Relaxed surfaces of Pd6Te (R-3m)

Miller indices refer to the conventional cell with roughly a = 4.5 Å, c = 19.4 Å. A slab's termination, or an adsorbate's site, needn't be the most stable one. Unless it was free, the lattice is the bulk crystal's, which may come from another functional.

A (0001) slab (24 Pd and 4 Te atoms), relaxed in RPBE with the first 15 atoms held:
28
Lattice="4.5631 0 0 0 7.9035 0 0 0 27.2804" pbc="T T F"
Te 0 0.007 6.204
Pd 2.282 6.604 6.86
Pd 0 2.623 6.956
Pd 2.282 1.324 7.74
Pd 0 5.294 7.756
Pd 2.282 3.948 8.554
Pd 0 0.017 8.765
Pd 0 2.635 9.659
Pd 2.282 6.586 9.659
Pd 2.282 1.317 10.452
Pd 0 5.269 10.452
Pd 0 0 11.503
Pd 2.282 3.952 11.503
Te 0 2.635 12.39
Te 2.282 6.586 12.39
Pd 2.282 1.313 13.206
Pd 0 5.288 13.304
Pd 2.282 3.942 14.342
Pd 0 0.039 14.37
Pd 0 2.708 15.123
Pd 2.282 6.558 15.06
Pd 2.282 1.307 15.963
Pd 0 5.315 16.266
Pd 2.282 3.929 17.023
Pd 0 0.037 17.077
Pd 2.282 6.595 17.773
Pd 0 2.663 17.929
Te 2.282 1.316 18.528

A (0001) slab with O added as an adsorbate (1 O, 48 Pd and 8 Te atoms), relaxed in RPBE with the first 30 atoms held:
57
Lattice="4.5631 7.9035 0 -4.5631 7.9035 0 0 0 27.2804" pbc="T T F"
Te 0 0.007 6.204
Te 0 7.911 6.204
Pd -2.282 6.604 6.86
Pd 2.282 6.604 6.86
Pd 0 2.623 6.956
Pd 0 10.527 6.956
Pd -2.282 9.228 7.74
Pd 2.282 9.228 7.74
Pd 0 5.294 7.756
Pd 0 13.197 7.756
Pd -2.282 11.852 8.554
Pd 2.282 11.852 8.554
Pd 0 0.017 8.765
Pd 0 7.921 8.765
Pd 0 2.635 9.659
Pd -2.282 6.586 9.659
Pd 2.282 6.586 9.659
Pd 0 10.538 9.659
Pd 0 5.269 10.452
Pd -2.282 9.221 10.452
Pd 2.282 9.221 10.452
Pd 0 13.173 10.452
Pd 0 0 11.503
Pd -2.282 3.952 11.503
Pd 2.282 3.952 11.503
Pd 0 7.904 11.503
Te 0 2.635 12.39
Te -2.282 6.586 12.39
Te 2.282 6.586 12.39
Te 0 10.538 12.39
Pd -2.322 9.24 13.219
Pd 2.304 9.221 13.22
Pd 0.026 5.293 13.328
Pd 0.005 13.171 13.273
Pd -2.252 3.926 14.324
Pd -0.035 8.035 14.319
Pd 4.54 7.884 14.408
Pd -2.253 11.866 14.385
Pd 2.168 6.61 15.043
Pd 0.049 2.643 15.101
Pd -2.267 6.547 15.056
Pd 0.017 10.663 15.217
Pd -2.221 9.15 15.991
Pd 2.296 9.253 15.998
Pd -0.131 13.315 16.165
Pd 0.015 5.24 16.266
Pd 0.077 7.859 17.004
Pd 1.993 11.873 17.004
Pd 0.018 0.109 17.142
Pd -2.292 11.724 17.083
Pd 2.339 6.486 17.758
Pd -2.245 6.673 17.852
Pd -0.242 2.743 17.979
O -1.079 4.904 18.035
Pd -0.068 10.37 18.013
Te 2.21 8.998 18.583
Te -2.507 9.316 18.564

A (0001) slab with O added as an adsorbate (1 O, 48 Pd and 8 Te atoms), relaxed in RPBE with the first 30 atoms held:
57
Lattice="4.5631 7.9035 0 -4.5631 7.9035 0 0 0 27.2804" pbc="T T F"
Te 0 0.007 6.204
Te 0 7.911 6.204
Pd -2.282 6.604 6.86
Pd 2.282 6.604 6.86
Pd 0 2.623 6.956
Pd 0 10.527 6.956
Pd -2.282 9.228 7.74
Pd 2.282 9.228 7.74
Pd 0 5.294 7.756
Pd 0 13.197 7.756
Pd -2.282 11.852 8.554
Pd 2.282 11.852 8.554
Pd 0 0.017 8.765
Pd 0 7.921 8.765
Pd 0 2.635 9.659
Pd -2.282 6.586 9.659
Pd 2.282 6.586 9.659
Pd 0 10.538 9.659
Pd 0 5.269 10.452
Pd -2.282 9.221 10.452
Pd 2.282 9.221 10.452
Pd 0 13.173 10.452
Pd 0 0 11.503
Pd -2.282 3.952 11.503
Pd 2.282 3.952 11.503
Pd 0 7.904 11.503
Te 0 2.635 12.39
Te -2.282 6.586 12.39
Te 2.282 6.586 12.39
Te 0 10.538 12.39
Pd 0.045 5.251 13.27
Pd -2.282 9.24 13.252
Pd 2.282 9.23 13.251
Pd -0.045 13.154 13.27
Pd -2.282 4.012 14.346
Pd 0.032 7.897 14.345
Pd 4.531 7.897 14.345
Pd -2.282 11.804 14.491
Pd -2.282 6.652 15.042
Pd -0.06 2.639 15.078
Pd 2.282 6.506 15.121
Pd 0.06 10.542 15.078
Pd -2.282 9.343 16.04
Pd -0.072 5.253 16.142
Pd 2.282 9.096 16.064
Pd 0.072 13.157 16.142
Pd -4.478 7.854 17.032
Pd -0.085 7.854 17.032
Pd 2.282 11.721 17.036
Pd 2.282 4.192 17.204
Pd -2.282 6.42 17.751
Pd 0.13 2.573 17.872
Pd 2.282 6.922 17.917
Pd -0.13 10.477 17.872
Te -2.282 8.951 18.595
Te 2.282 9.569 18.641
O 2.282 5.236 18.839

A (0001) slab (48 Pd and 8 Te atoms), relaxed in RPBE with the first 30 atoms held:
56
Lattice="4.5631 7.9035 0 -4.5631 7.9035 0 0 0 27.2804" pbc="T T F"
Te 0 0.007 6.204
Te 0 7.911 6.204
Pd -2.282 6.604 6.86
Pd 2.282 6.604 6.86
Pd 0 2.623 6.956
Pd 0 10.527 6.956
Pd -2.282 9.228 7.74
Pd 2.282 9.228 7.74
Pd 0 5.294 7.756
Pd 0 13.197 7.756
Pd -2.282 11.852 8.554
Pd 2.282 11.852 8.554
Pd 0 0.017 8.765
Pd 0 7.921 8.765
Pd 0 2.635 9.659
Pd -2.282 6.586 9.659
Pd 2.282 6.586 9.659
Pd 0 10.538 9.659
Pd 0 5.269 10.452
Pd -2.282 9.221 10.452
Pd 2.282 9.221 10.452
Pd 0 13.173 10.452
Pd 0 0 11.503
Pd -2.282 3.952 11.503
Pd 2.282 3.952 11.503
Pd 0 7.904 11.503
Te 0 2.635 12.39
Te -2.282 6.586 12.39
Te 2.282 6.586 12.39
Te 0 10.538 12.39
Pd -2.285 9.222 13.207
Pd 2.292 9.209 13.215
Pd 0.003 5.288 13.306
Pd -0.006 13.19 13.303
Pd 2.279 11.836 14.326
Pd 0.014 0.027 14.38
Pd 2.277 3.952 14.352
Pd -0.002 7.953 14.363
Pd 0.002 2.701 15.115
Pd -2.267 6.54 15.067
Pd 2.28 6.579 15.056
Pd -0.005 10.622 15.125
Pd -2.274 9.192 15.959
Pd 2.277 9.238 15.978
Pd 0.032 5.31 16.27
Pd -0.009 13.243 16.271
Pd -2.282 3.983 16.997
Pd -2.257 11.803 17.038
Pd -0.013 0.062 17.091
Pd 0.014 7.931 17.067
Pd -2.281 6.645 17.778
Pd 2.281 6.572 17.769
Pd -0.033 2.701 17.924
Pd 0.06 10.544 17.926
Te 2.314 9.178 18.547
Te -2.285 9.299 18.52

A (0001) slab with OH added as an adsorbate (1 H, 1 O, 48 Pd and 8 Te atoms), relaxed in RPBE with the first 30 atoms held:
58
Lattice="4.5631 7.9035 0 -4.5631 7.9035 0 0 0 27.2804" pbc="T T F"
Te 0 0.007 6.204
Te 0 7.911 6.204
Pd -2.282 6.604 6.86
Pd 2.282 6.604 6.86
Pd 0 2.623 6.956
Pd 0 10.527 6.956
Pd -2.282 9.228 7.74
Pd 2.282 9.228 7.74
Pd 0 5.294 7.756
Pd 0 13.197 7.756
Pd -2.282 11.852 8.554
Pd 2.282 11.852 8.554
Pd 0 0.017 8.765
Pd 0 7.921 8.765
Pd 0 2.635 9.659
Pd -2.282 6.586 9.659
Pd 2.282 6.586 9.659
Pd 0 10.538 9.659
Pd 0 5.269 10.452
Pd -2.282 9.221 10.452
Pd 2.282 9.221 10.452
Pd 0 13.173 10.452
Pd 0 0 11.503
Pd -2.282 3.952 11.503
Pd 2.282 3.952 11.503
Pd 0 7.904 11.503
Te 0 2.635 12.39
Te -2.282 6.586 12.39
Te 2.282 6.586 12.39
Te 0 10.538 12.39
Pd -2.281 9.242 13.235
Pd 2.274 9.239 13.241
Pd 0.044 5.253 13.272
Pd -0.047 13.165 13.273
Pd -2.29 4.031 14.343
Pd 0.03 7.9 14.343
Pd 4.52 7.921 14.335
Pd -2.274 11.809 14.474
Pd -2.298 6.673 15.044
Pd -0.072 2.67 15.077
Pd 2.28 6.499 15.136
Pd 0.07 10.548 15.081
Pd -2.29 9.365 16.009
Pd -0.103 5.288 16.146
Pd 2.285 9.084 16.052
Pd 0.078 13.159 16.148
Pd -4.469 7.852 17.012
Pd -0.112 7.889 17.029
Pd 2.278 11.716 17.031
Pd 2.246 4.212 17.139
Pd -2.286 6.414 17.76
Pd 0.106 2.565 17.863
Pd 2.266 6.968 17.948
Pd -0.144 10.517 17.87
Te -2.291 8.959 18.557
Te 2.254 9.551 18.625
O 2.181 5.157 19.059
H 1.258 5.053 19.357

A (0001) slab with OH added as an adsorbate (1 H, 1 O, 48 Pd and 8 Te atoms), relaxed in RPBE with the first 30 atoms held:
58
Lattice="4.5631 7.9035 0 -4.5631 7.9035 0 0 0 27.2804" pbc="T T F"
Te 0 0.007 6.204
Te 0 7.911 6.204
Pd -2.282 6.604 6.86
Pd 2.282 6.604 6.86
Pd 0 2.623 6.956
Pd 0 10.527 6.956
Pd -2.282 9.228 7.74
Pd 2.282 9.228 7.74
Pd 0 5.294 7.756
Pd 0 13.197 7.756
Pd -2.282 11.852 8.554
Pd 2.282 11.852 8.554
Pd 0 0.017 8.765
Pd 0 7.921 8.765
Pd 0 2.635 9.659
Pd -2.282 6.586 9.659
Pd 2.282 6.586 9.659
Pd 0 10.538 9.659
Pd 0 5.269 10.452
Pd -2.282 9.221 10.452
Pd 2.282 9.221 10.452
Pd 0 13.173 10.452
Pd 0 0 11.503
Pd -2.282 3.952 11.503
Pd 2.282 3.952 11.503
Pd 0 7.904 11.503
Te 0 2.635 12.39
Te -2.282 6.586 12.39
Te 2.282 6.586 12.39
Te 0 10.538 12.39
Pd 2.282 9.239 13.212
Pd -2.282 9.25 13.229
Pd 0.032 5.251 13.281
Pd -0.032 13.155 13.281
Pd 0.019 7.92 14.345
Pd 4.544 7.92 14.345
Pd -2.282 3.984 14.354
Pd -2.282 11.819 14.475
Pd -2.282 6.624 15.036
Pd -0.045 2.662 15.118
Pd 2.282 6.509 15.079
Pd 0.045 10.566 15.118
Pd 2.282 9.092 15.98
Pd -2.282 9.319 16.003
Pd -0.062 5.27 16.186
Pd 0.062 13.173 16.186
Pd -4.467 7.868 17.044
Pd -0.097 7.868 17.044
Pd 2.282 11.646 17.031
Pd 2.282 4.153 17.122
Pd -2.282 6.311 17.741
Pd 2.282 6.826 17.816
Pd 0.132 2.565 17.954
Pd -0.132 10.468 17.954
Te -2.282 8.796 18.529
Te 2.282 9.399 18.557
O 2.282 3.973 19.174
H 2.282 4.865 19.572

A (0001) slab with O2H added as an adsorbate (1 H, 2 O, 48 Pd and 8 Te atoms), relaxed in RPBE with the first 30 atoms held:
59
Lattice="4.5631 7.9035 0 -4.5631 7.9035 0 0 0 27.2804" pbc="T T F"
Te 0 0.007 6.204
Te 0 7.911 6.204
Pd -2.282 6.604 6.86
Pd 2.282 6.604 6.86
Pd 0 2.623 6.956
Pd 0 10.527 6.956
Pd -2.282 9.228 7.74
Pd 2.282 9.228 7.74
Pd 0 5.294 7.756
Pd 0 13.197 7.756
Pd -2.282 11.852 8.554
Pd 2.282 11.852 8.554
Pd 0 0.017 8.765
Pd 0 7.921 8.765
Pd 0 2.635 9.659
Pd -2.282 6.586 9.659
Pd 2.282 6.586 9.659
Pd 0 10.538 9.659
Pd 0 5.269 10.452
Pd -2.282 9.221 10.452
Pd 2.282 9.221 10.452
Pd 0 13.173 10.452
Pd 0 0 11.503
Pd -2.282 3.952 11.503
Pd 2.282 3.952 11.503
Pd 0 7.904 11.503
Te 0 2.635 12.39
Te -2.282 6.586 12.39
Te 2.282 6.586 12.39
Te 0 10.538 12.39
Pd -2.286 9.225 13.233
Pd 2.279 9.245 13.233
Pd 0.035 5.255 13.257
Pd -0.033 13.158 13.285
Pd 0.034 7.909 14.348
Pd 4.518 7.909 14.345
Pd -2.267 4.009 14.353
Pd -2.292 11.787 14.431
Pd -2.292 6.662 15.041
Pd -0.062 2.638 15.137
Pd 2.281 6.477 15.12
Pd 0.063 10.575 15.082
Pd 2.253 9.06 16.031
Pd -2.263 9.345 16.013
Pd -0.103 5.275 16.119
Pd 0.087 13.188 16.191
Pd -0.106 7.842 17.045
Pd -4.474 7.922 17.032
Pd 2.302 11.676 17.036
Pd 2.265 4.154 17.068
Pd -2.311 6.378 17.755
Pd 2.298 6.877 17.931
Pd -0.104 10.482 17.867
Pd 0.154 2.582 17.997
Te -2.235 8.899 18.56
Te 2.289 9.459 18.6
O 2.052 4.989 18.995
H 0.117 5.204 19.029
O 0.716 4.598 19.529

A (0001) slab with O2H added as an adsorbate (1 H, 2 O, 48 Pd and 8 Te atoms), relaxed in RPBE with the first 30 atoms held:
59
Lattice="4.5631 7.9035 0 -4.5631 7.9035 0 0 0 27.2804" pbc="T T F"
Te 0 0.007 6.204
Te 0 7.911 6.204
Pd -2.282 6.604 6.86
Pd 2.282 6.604 6.86
Pd 0 2.623 6.956
Pd 0 10.527 6.956
Pd -2.282 9.228 7.74
Pd 2.282 9.228 7.74
Pd 0 5.294 7.756
Pd 0 13.197 7.756
Pd -2.282 11.852 8.554
Pd 2.282 11.852 8.554
Pd 0 0.017 8.765
Pd 0 7.921 8.765
Pd 0 2.635 9.659
Pd -2.282 6.586 9.659
Pd 2.282 6.586 9.659
Pd 0 10.538 9.659
Pd 0 5.269 10.452
Pd -2.282 9.221 10.452
Pd 2.282 9.221 10.452
Pd 0 13.173 10.452
Pd 0 0 11.503
Pd -2.282 3.952 11.503
Pd 2.282 3.952 11.503
Pd 0 7.904 11.503
Te 0 2.635 12.39
Te -2.282 6.586 12.39
Te 2.282 6.586 12.39
Te 0 10.538 12.39
Pd -2.285 9.226 13.238
Pd 2.283 9.219 13.239
Pd 0.034 5.256 13.282
Pd -0.036 13.154 13.285
Pd -2.278 3.994 14.341
Pd 0.035 7.896 14.342
Pd 4.524 7.882 14.347
Pd -2.289 11.814 14.454
Pd -2.278 6.633 15.049
Pd -0.058 2.629 15.082
Pd 0.053 10.553 15.076
Pd 2.275 6.488 15.18
Pd 2.273 9.091 16.045
Pd -2.279 9.309 16.008
Pd -0.079 5.236 16.163
Pd 0.08 13.163 16.171
Pd -0.072 7.828 17.023
Pd -4.498 7.861 17.034
Pd 2.277 11.716 17.032
Pd 2.291 4.165 17.13
Pd -2.291 6.423 17.764
Pd -0.107 10.465 17.848
Pd 0.121 2.596 17.86
Pd 2.281 6.866 17.955
Te -2.281 8.967 18.556
Te 2.293 9.53 18.618
O 2.373 4.607 19.667
O 2.294 6.049 19.79
H -1.227 12.349 19.777
